Relaxed point defects in WSi2O6 (C2/c)

Each is one defect in a periodic cell, named by the atoms that it adds and removes. Nearby atoms may have rearranged, and its site needn't be the most stable one. Unless it was free, the lattice is the bulk crystal's, which may come from another functional.

One O vacancy (O71Si24W12, net moment 24 μB), relaxed in r2SCAN+U:
107
Lattice="1.8767 -9.0934 -5.0343 4.094 9.0934 15.0675 -13.4773 9.0934 10.1042" pbc="T T T"
W 1.542 -7.902 -3.782
O 1.422 -4.529 -0.192
O -1.427 -4.523 0.194
O -3.917 -2.26 1.04
Si -3.4 -0.758 1.214
W -5.371 -3.613 1.262
O -1.843 -0.561 1.807
O -4.331 0.018 2.292
O 0.09 0.644 3.124
O 0.049 -2.276 3.542
O -4.797 2.271 3.572
W -1.347 -0.932 3.692
Si -4.328 0.746 3.725
Si 1.629 0.761 3.783
O -2.821 -2.25 3.948
O -2.767 0.601 4.31
O -5.26 0.016 4.825
O 1.595 -0.076 5.154
O -8.088 -0.049 5.203
O -0.916 -0.58 5.688
O -5.791 3.947 5.73
O -0.881 2.28 6.072
Si 0.634 -0.735 6.273
W -2.328 0.951 6.278
Si -10.295 3.482 6.335
Si -4.229 3.816 6.317
Si -0.454 3.802 6.256
O -3.741 2.298 6.472
O -8.681 3.824 6.903
O 1.101 3.977 6.858
O 3.544 0.08 7.327
O -11.138 4.435 7.383
O -1.394 4.523 7.359
O 0.672 0.045 7.68
O -4.226 4.552 7.747
O -1.83 0.531 8.193
O -6.711 5.147 8.206
O -6.677 2.282 8.632
O 3.035 2.3 8.632
O -11.592 6.769 8.591
Si -0.276 0.727 8.798
Si 3.551 0.79 8.771
W -8.108 3.583 8.792
W 1.588 3.594 8.777
Si -11.13 5.248 8.774
Si -5.159 5.331 8.818
Si -1.389 5.286 8.774
O 0.153 2.243 9.036
O -9.573 2.27 9.103
O 5.126 0.721 9.335
O -9.561 5.106 9.375
O 0.166 5.132 9.367
O -2.333 4.602 9.888
O -5.188 4.595 10.251
O 2.055 3.978 10.742
O -7.665 3.962 10.776
O -12.47 8.653 10.761
O -2.723 2.272 11.05
O -7.676 6.861 11.112
O 2.072 6.876 11.125
Si -6.104 3.841 11.345
Si -2.325 3.798 11.285
Si 3.612 3.889 11.315
W -9.089 5.518 11.301
W 0.636 5.533 11.31
Si -7.175 8.368 11.288
Si -10.923 8.385 11.359
O 4.137 2.366 11.483
O -0.806 6.834 11.52
O -10.541 6.85 11.551
O -0.775 3.983 11.893
O -5.622 8.488 11.896
O -3.3 4.455 12.391
O -8.096 9.137 12.373
O -6.118 4.587 12.778
O 3.614 4.606 12.751
O -10.897 9.174 12.765
O 1.122 5.164 13.243
O -8.629 5.154 13.252
Si -7.082 5.328 13.842
Si 2.671 5.334 13.847
O -3.873 6.612 13.775
W -5.153 8.091 13.83
Si -8.084 9.846 13.817
Si -3.353 5.099 13.868
O -6.672 6.859 14.015
O 3.137 6.853 14.034
O -1.766 5.043 14.411
O -6.524 9.698 14.39
O -9.017 9.117 14.912
O 0.741 9.097 14.859
O -2.152 8.994 15.218
O -4.665 8.508 15.764
Si -3.108 8.323 16.333
Si -9.034 8.383 16.347
W -6.064 10.069 16.345
O -2.698 6.788 16.545
O -7.468 11.424 16.541
O -7.475 8.515 16.941
O -3.069 9.085 17.749
O -5.564 9.66 18.266
W -2.151 12.67 18.844
Si -4.001 9.804 18.851
O -3.569 11.321 19.053
O -6.102 13.303 19.936
O -8.946 13.706 20.318
W -8.888 17.25 23.921
